Relaxed crystal structures

Tm4Ni2InGe4 (C2/m), relaxed in PBE:
{"group": "C2/m", "cell": {"a": 15.357, "b": 4.199, "c": 6.984, "beta": 108.65}, "sites": [["Tm", "4i", 0.3441, 0, 0.0625], ["Tm", "4i", 0.4082, 0, 0.608], ["Ni", "4i", 0.2175, 0, 0.6419], ["In", "2a", 0, 0, 0], ["Ge", "4i", 0.0658, 0, 0.6634], ["Ge", "4i", 0.2023, 0, 0.2675]]}

Tm2NiGe6 (Amm2), relaxed in PBE:
{"group": "Amm2", "cell": {"a": 4.033, "b": 3.986, "c": 21.29}, "sites": [["Tm", "2b", 0.5, 0, 0.667], ["Tm", "2b", 0.5, 0, 0.3307], ["Ni", "2a", 0, 0, 0.11], ["Ge", "2a", 0, 0, 0.2175], ["Ge", "2a", 0, 0, 0.793], ["Ge", "2a", 0, 0, 0.5518], ["Ge", "2a", 0, 0, 0.4336], ["Ge", "2b", 0.5, 0, 0.0523], ["Ge", "2b", 0.5, 0, 0.9347]]}

Tm2NiGe3 (Fmmm), relaxed in PBE:
{"group": "Fmmm", "cell": {"a": 8.184, "b": 14.192, "c": 7.965}, "sites": [["Tm", "8i", 0, 0, 0.2455], ["Tm", "8f", 0.25, 0.25, 0.25], ["Ni", "8h", 0, 0.333, 0], ["Ge", "8h", 0, 0.1728, 0], ["Ge", "16o", 0.2616, 0.0865, 0]]}

Tm3NiGe5 (R32), relaxed in PBE:
{"group": "R32", "cell": {"a": 7.223, "c": 11.755}, "sites": [["Tm", "9e", 0.6768, 0, 0.5], ["Ni", "3a", 0, 0, 0], ["Ge", "9d", 0.3109, 0, 0], ["Ge", "6c", 0, 0, 0.3242]]}

Tm3NiGe4 (P-62c), relaxed in PBE:
{"group": "P-62c", "cell": {"a": 6.768, "c": 8.17}, "sites": [["Tm", "6g", 0.6394, 0, 0], ["Ni", "2c", "1/3", "2/3", 0.25], ["Ge", "2d", "2/3", "1/3", 0.25], ["Ge", "6h", 0.2681, 0.9837, 0.25]]}

Tm3NiGe4 (Cc), relaxed in PBE:
{"group": "Cc", "cell": {"a": 13.792, "b": 5.625, "c": 10.875, "beta": 128.92}, "sites": [["Tm", "4a", 0, 0.64, 0], ["Tm", "4a", 0.1662, 0.1043, 0.3376], ["Tm", "4a", 0.3292, 0.6359, 0.6624], ["Ni", "4a", 0.5821, 0.1199, 0.3361], ["Ge", "4a", 0.7505, 0.6258, 0.6702], ["Ge", "4a", 0.5618, 0.6396, 0.9931], ["Ge", "4a", 0.7587, 0.08, 0.3488], ["Ge", "4a", 0.9241, 0.6493, 0.6508]]}

Tm3NiGe4 (R3), relaxed in PBE:
{"group": "R3", "cell": {"a": 6.955, "c": 11.814}, "sites": [["Tm", "9b", 0.6599, -0.006, 0.1667], ["Ni", "3a", 0, 0, 0.3356], ["Ge", "3a", 0, 0, 0.6708], ["Ge", "9b", 0.298, 0.987, -0.0019]]}

Tm4NiGe3 (Cm), relaxed in PBE:
{"group": "Cm", "cell": {"a": 8.243, "b": 7.962, "c": 5.645, "beta": 111.55}, "sites": [["Tm", "2a", 0.0689, 0, 0.3131], ["Tm", "2a", 0.5695, 0, 0.282], ["Tm", "4b", 0.4272, 0.2499, 0.7302], ["Ni", "2a", 0.2093, 0, 0.8587], ["Ge", "2a", 0.7074, 0, 0.8465], ["Ge", "4b", 0.2841, 0.2405, 0.1602]]}

Tm3NiGe3 (C2/c), relaxed in PBE:
{"group": "C2/c", "cell": {"a": 5.741, "b": 17.508, "c": 8.047, "beta": 134.49}, "sites": [["Tm", "4e", 0.5, -0.0001, 0.25], ["Tm", "8f", 0.5067, 0.1823, 0.5029], ["Ni", "4e", 0, 0.071, 0.25], ["Ge", "4e", 0, 0.941, 0.25], ["Ge", "8f", -0.0015, 0.1475, 0.0059]]}

TmNiGe2 (Immm), relaxed in PBE:
{"group": "Immm", "cell": {"a": 4.137, "b": 15.895, "c": 8.492}, "sites": [["Tm", "4j", 0.5, 0, 0.2606], ["Tm", "4g", 0, 0.2961, 0], ["Ni", "8l", 0, 0.1474, 0.251], ["Ge", "8l", 0, 0.3035, 0.3421], ["Ge", "4g", 0, 0.0797, 0], ["Ge", "4h", 0, 0.0772, 0.5]]}
